Relaxed crystal structures

BaPF (P21/m), relaxed in r2SCAN:
{"group": "P2_1/m", "cell": {"a": 6.278, "b": 5.995, "c": 7.978, "beta": 85.54}, "sites": [["Ba", "2e", 0.9837, 0.25, 0.1724], ["Ba", "2e", 0.4829, 0.75, 0.2138], ["F", "4f", 0.2667, 0.5012, 0.0005], ["P", "4f", 0.1711, 0.44, 0.4993]]}

BaPF (P2221), relaxed in r2SCAN:
{"group": "P222_1", "cell": {"a": 6.388, "b": 7.731, "c": 6.123}, "sites": [["Ba", "2c", 0, 0.3343, 0.25], ["Ba", "2d", 0.5, 0.7085, 0.25], ["P", "2a", 0.1883, 0, 0], ["P", "2c", 0, 0.8592, 0.25], ["F", "2b", 0.2722, 0.5, 0], ["F", "2b", 0.723, 0.5, 0]]}

Ba3P2F4 (C2221), relaxed in r2SCAN:
{"group": "C222_1", "cell": {"a": 6.243, "b": 21.946, "c": 6.167}, "sites": [["Ba", "4b", 0, 0.1151, 0.25], ["Ba", "4b", 0, 0.3913, 0.25], ["Ba", "4b", 0, 0.7547, 0.25], ["P", "4a", 0.195, 0, 0], ["P", "4b", 0, 0.9512, 0.25], ["F", "8c", 0.2619, 0.1805, 0.0014], ["F", "8c", 0.7368, 0.1801, 0.0076]]}

Ba3P2F4 (C222), relaxed in r2SCAN:
{"group": "C222", "cell": {"a": 6.165, "b": 22.083, "c": 6.217}, "sites": [["Ba", "4g", 0, 0.1357, 0], ["Ba", "4h", 0, 0.3589, 0.5], ["Ba", "2b", 0, 0.5, 0], ["Ba", "2d", 0, 0, 0.5], ["P", "4k", 0.25, 0.25, 0.1965], ["P", "4g", 0, 0.2983, 0], ["F", "8l", 0.2527, 0.0694, 0.2559], ["F", "8l", 0.2455, 0.0701, 0.7419]]}

Ba3P2F4 (C222), relaxed in r2SCANh:
{"group": "C222", "cell": {"a": 6.151, "b": 22.071, "c": 6.212}, "sites": [["Ba", "4g", 0, 0.1356, 0], ["Ba", "4h", 0, 0.3589, 0.5], ["Ba", "2b", 0, 0.5, 0], ["Ba", "2d", 0, 0, 0.5], ["P", "4k", 0.25, 0.25, 0.1962], ["P", "4g", 0, 0.2982, 0], ["F", "8l", 0.2526, 0.0694, 0.2559], ["F", "8l", 0.2455, 0.0701, 0.7419]]}

Ba5P2F4 (P3m1), relaxed in r2SCAN:
{"group": "P3m1", "cell": {"a": 4.528, "c": 16.543}, "sites": [["Ba", "1a", 0, 0, 0], ["Ba", "1b", "1/3", "2/3", 0.2094], ["Ba", "1c", "2/3", "1/3", 0.3963], ["Ba", "1a", 0, 0, 0.6048], ["Ba", "1b", "1/3", "2/3", 0.7805], ["P", "1c", "2/3", "1/3", 0.1121], ["P", "1b", "1/3", "2/3", 0.5081], ["F", "1a", 0, 0, 0.3198], ["F", "1c", "2/3", "1/3", 0.712], ["F", "1a", 0, 0, 0.8035], ["F", "1b", "1/3", "2/3", 0.9279]]}

Ba3P2F4 (P4/mmm), relaxed in r2SCAN:
{"group": "P4/mmm", "cell": {"a": 6.21, "c": 11.017}, "sites": [["Ba", "1a", 0, 0, 0], ["Ba", "1c", 0.5, 0.5, 0], ["Ba", "4i", 0, 0.5, 0.2788], ["P", "4k", 0.1832, 0.1832, 0.5], ["F", "8r", 0.2508, 0.2508, 0.14]]}

Ba3P2F4 (P2/c), relaxed in r2SCAN:
{"group": "P2/n", "cell": {"a": 6.266, "b": 21.941, "c": 6.129, "beta": 90.26}, "sites": [["Ba", "2f", 0.75, 0.9905, 0.25], ["Ba", "2e", 0.75, 0.2235, 0.75], ["Ba", "2e", 0.25, 0.217, 0.25], ["Ba", "2f", 0.75, 0.3566, 0.25], ["Ba", "2f", 0.25, 0.3611, 0.75], ["Ba", "2e", 0.75, 0.5002, 0.75], ["P", "4g", 0.942, 0.108, 0.4986], ["P", "2e", 0.75, 0.059, 0.75], ["P", "2f", 0.75, 0.1577, 0.25], ["F", "4g", 0.0097, 0.2889, 0.4994], ["F", "4g", 0.4889, 0.2889, 0.5055], ["F", "4g", -0.0029, 0.4296, 0.4985], ["F", "4g", 0.5032, 0.4293, 0.498]]}

Ba3P2F4 (C2221), relaxed in r2SCAN:
{"group": "C222_1", "cell": {"a": 6.28, "b": 65.706, "c": 6.116}, "sites": [["Ba", "4b", 0, 0.0394, 0.25], ["Ba", "4b", 0, 0.4674, 0.25], ["Ba", "4b", 0, 0.6105, 0.25], ["Ba", "4b", 0, 0.8916, 0.25], ["Ba", "4b", 0, 0.1565, 0.25], ["Ba", "4b", 0, 0.345, 0.25], ["Ba", "4b", 0, 0.7029, 0.25], ["Ba", "4b", 0, 0.7972, 0.25], ["Ba", "4b", 0, 0.2501, 0.25], ["P", "4a", 0.1882, 0, 0], ["P", "4b", 0, 0.9833, 0.25], ["P", "4b", 0, 0.5556, 0.25], ["P", "4b", 0, 0.4114, 0.25], ["P", "8c", 0.3083, 0.072, -0.0024], ["F", "8c", 0.2403, 0.1325, -0.0009], ["F", "8c", 0.7613, 0.1324, 0.0056], ["F", "8c", 0.2525, 0.1793, -0.0014], ["F", "8c", 0.7471, 0.1793, -0.0021], ["F", "8c", 0.2495, 0.2264, 0.0001], ["F", "8c", 0.7505, 0.2264, 0.0001]]}
